Relaxed structures: Imma BaAg2(011) on Fm-3m Au(110)

5 cells of BaAg2(011) on 12 of Au(110), with [01-1] along [1-10]; the film is strained by +0.6% and −0.3% in the plane and +0.1% along its normal. The learned potential PET-MAD placed the film on the substrate, for up to three pairs of terminations. DFT then relaxed up to 6 Å on each side of the interface, with the rest of the substrate held and the rest of the film rigid, and the same atoms of each slab alone.

The interface (40 Ag, 96 Au and 20 Ba atoms), relaxed in r2SCAN+rVV10:
156
Lattice="-11.6294 0 0 -5.8147 -12.3348 0 0 0 34.56" pbc="T T F"
Au -15.984 -10.282 6.59
Au -13.077 -10.282 6.59
Au -10.17 -10.282 6.59
Au -7.262 -10.282 6.59
Au -13.077 -6.171 6.59
Au -10.17 -6.171 6.59
Au -7.262 -6.171 6.59
Au -4.355 -6.171 6.59
Au -10.17 -2.059 6.59
Au -7.262 -2.059 6.59
Au -4.355 -2.059 6.59
Au -1.448 -2.059 6.59
Au -14.532 -8.227 7.848
Au -11.625 -8.227 7.848
Au -8.717 -8.227 7.848
Au -5.81 -8.227 7.848
Au -11.625 -4.115 7.848
Au -8.717 -4.115 7.848
Au -5.81 -4.115 7.848
Au -2.903 -4.115 7.848
Au -11.625 -0.004 7.848
Au -8.717 -0.004 7.848
Au -5.81 -0.004 7.848
Au -2.903 -0.004 7.848
Au -15.986 -10.28 9.432
Au -13.079 -10.28 9.432
Au -10.172 -10.28 9.432
Au -7.264 -10.28 9.432
Au -13.079 -6.169 9.432
Au -10.172 -6.169 9.432
Au -7.264 -6.169 9.432
Au -4.357 -6.169 9.432
Au -10.172 -2.057 9.432
Au -7.264 -2.057 9.432
Au -4.357 -2.057 9.432
Au -1.45 -2.057 9.432
Au -14.535 -8.223 10.846
Au -11.628 -8.223 10.846
Au -8.72 -8.223 10.846
Au -5.813 -8.223 10.846
Au -11.628 -4.111 10.846
Au -8.72 -4.111 10.846
Au -5.813 -4.111 10.846
Au -2.906 -4.111 10.846
Au -8.72 0.001 10.846
Au -5.813 0.001 10.846
Au -2.906 0.001 10.846
Au 0.002 0.001 10.846
Au -16.008 -10.269 12.308
Au -13.052 -10.274 12.346
Au -10.191 -10.258 12.303
Au -7.276 -10.236 12.332
Au -13.065 -6.19 12.314
Au -10.192 -6.179 12.31
Au -7.263 -6.174 12.333
Au -4.378 -6.172 12.309
Au -1.458 -2.057 12.33
Au -10.186 -2.044 12.287
Au -7.252 -2.041 12.329
Au -4.37 -2.043 12.28
Au -14.496 -12.313 13.687
Au -8.718 -12.287 13.709
Au -5.901 -12.307 13.744
Au -14.522 -8.266 13.68
Au -8.714 -4.082 13.662
Au -2.897 -4.148 13.71
Au -11.643 -12.333 13.798
Au -8.739 -8.16 13.757
Au -5.846 -8.179 13.816
Au -11.695 -4.142 13.764
Au -5.808 -4.067 13.759
Au -11.658 -8.282 13.869
Au -16.14 -10.342 15.149
Au -4.196 -2.053 15.111
Au -10.385 -2.035 15.082
Au -10.121 -10.26 15.173
Au -4.368 -6.171 15.203
Au -10.309 -6.139 15.191
Au -7.282 -10.12 15.327
Au -13.088 -6.342 15.283
Au -7.259 -5.929 15.318
Au -1.455 -2.069 15.325
Au -7.266 -2.033 15.376
Au -13.009 -10.411 15.561
Au -14.723 -8.399 16.428
Au -9.002 -3.959 16.409
Au -9.039 -0.105 16.429
Au -8.653 -12.241 16.629
Au -8.766 -7.898 16.598
Au -2.805 -4.313 16.615
Au -5.555 -3.904 16.638
Au -5.578 -0.21 16.657
Au -5.905 -7.837 16.895
Au -11.692 -4.276 16.921
Au -5.923 -12.246 16.963
Au -11.23 -9.173 17.402
Ag -16.202 -9.945 18.164
Ag -10.023 -2.116 18.26
Ba -13.3 -6.889 18.626
Ba -7.561 -5.207 18.703
Ba -1.926 -2.159 18.744
Ba -7.796 -9.867 18.759
Ba -13.449 -11.585 18.879
Ag -5.703 -2.212 18.911
Ag -10.042 -7.218 19.017
Ag -4.232 -4.721 18.994
Ag -10.111 -12.114 19.085
Ag -5.065 -7.411 19.578
Ag -10.885 -4.543 19.619
Ag -16.852 -12.194 19.735
Ag -11.052 -9.606 20.112
Ag -8.078 -2.233 20.663
Ag -7.881 -12.133 21.143
Ag -7.908 -7.283 21.148
Ag -13.696 -4.632 21.06
Ag -13.653 -9.465 21.264
Ag -8.938 -4.688 21.947
Ag -14.791 -12.101 22.004
Ag -14.87 -7.051 21.95
Ag -9.012 -9.705 22.109
Ba -5.431 -9.633 22.078
Ba -5.494 -4.602 22.053
Ba -11.227 -2.252 22.109
Ba -11.328 -12.276 22.163
Ba -11.289 -7.046 22.195
Ag -3.037 -2.235 22.174
Ba -7.971 -12.098 24.508
Ba -13.786 -9.631 24.508
Ba -7.971 -7.165 24.508
Ba -13.786 -4.698 24.508
Ba -7.971 -2.231 24.508
Ag -16.139 -12.094 24.617
Ag -10.324 -9.627 24.617
Ag -4.509 -7.16 24.617
Ag -10.324 -4.694 24.617
Ag -4.509 -2.227 24.617
Ag -11.377 -12.095 25.605
Ag -5.562 -9.628 25.605
Ag -11.377 -7.161 25.605
Ag -5.562 -4.694 25.605
Ag -11.377 -2.227 25.605
Ag -13.908 -12.099 26.914
Ag -8.094 -9.632 26.914
Ag -13.908 -7.165 26.914
Ag -8.094 -4.699 26.914
Ag -2.279 -2.232 26.914
Ag -9.22 -12.101 27.529
Ag -15.035 -9.634 27.529
Ag -9.22 -7.167 27.529
Ag -3.406 -4.7 27.529
Ag -9.22 -2.233 27.529
Ba -5.711 -12.1 27.959
Ba -11.526 -9.633 27.959
Ba -5.711 -7.166 27.959
Ba -11.526 -4.699 27.959
Ba -5.711 -2.232 27.959

The strained slab of Imma BaAg2(011) alone (40 Ag and 20 Ba atoms), relaxed in r2SCAN+rVV10:
60
Lattice="-11.6294 0 0 -5.8147 -12.3348 0 0 0 22.4" pbc="T T F"
Ba -13.59 -12.082 6.579
Ba -7.775 -9.614 6.578
Ba -13.592 -7.15 6.579
Ba -7.775 -4.683 6.577
Ba -1.961 -2.214 6.578
Ag -10.082 -12.081 7.008
Ag -15.894 -9.614 7.016
Ag -10.08 -7.147 7.008
Ag -4.265 -4.679 7.009
Ag -10.08 -2.213 7.01
Ag -17.016 -12.081 7.623
Ag -11.201 -9.615 7.617
Ag -5.387 -7.146 7.614
Ag -11.204 -4.68 7.612
Ag -5.391 -2.213 7.613
Ag -7.916 -12.078 8.925
Ag -13.727 -9.611 8.926
Ag -7.914 -7.146 8.926
Ag -13.731 -4.677 8.925
Ag -7.913 -2.213 8.926
Ag -14.786 -12.085 9.928
Ag -8.966 -9.614 9.931
Ag -14.778 -7.148 9.933
Ag -8.96 -4.681 9.933
Ag -3.151 -2.212 9.931
Ba -11.318 -12.086 10.031
Ba -5.507 -9.615 10.032
Ba -11.318 -7.15 10.027
Ba -5.504 -4.683 10.028
Ba -11.32 -2.223 10.029
Ba -8.042 -12.086 12.372
Ba -13.857 -9.619 12.372
Ba -8.042 -7.152 12.372
Ba -2.227 -4.685 12.372
Ba -8.042 -2.218 12.372
Ag -16.21 -12.082 12.48
Ag -10.395 -9.615 12.48
Ag -4.58 -7.148 12.48
Ag -10.395 -4.681 12.48
Ag -4.58 -2.214 12.48
Ag -11.447 -12.082 13.469
Ag -5.633 -9.615 13.469
Ag -11.447 -7.148 13.469
Ag -5.633 -4.681 13.469
Ag -11.447 -2.214 13.469
Ag -13.979 -12.087 14.778
Ag -8.165 -9.62 14.778
Ag -13.979 -7.153 14.778
Ag -8.165 -4.686 14.778
Ag -2.35 -2.219 14.778
Ag -9.291 -12.088 15.392
Ag -15.106 -9.621 15.392
Ag -9.291 -7.154 15.392
Ag -3.476 -4.687 15.392
Ag -9.291 -2.22 15.392
Ba -5.782 -12.087 15.823
Ba -11.597 -9.62 15.823
Ba -5.782 -7.153 15.823
Ba -11.597 -4.686 15.823
Ba -5.782 -2.219 15.823
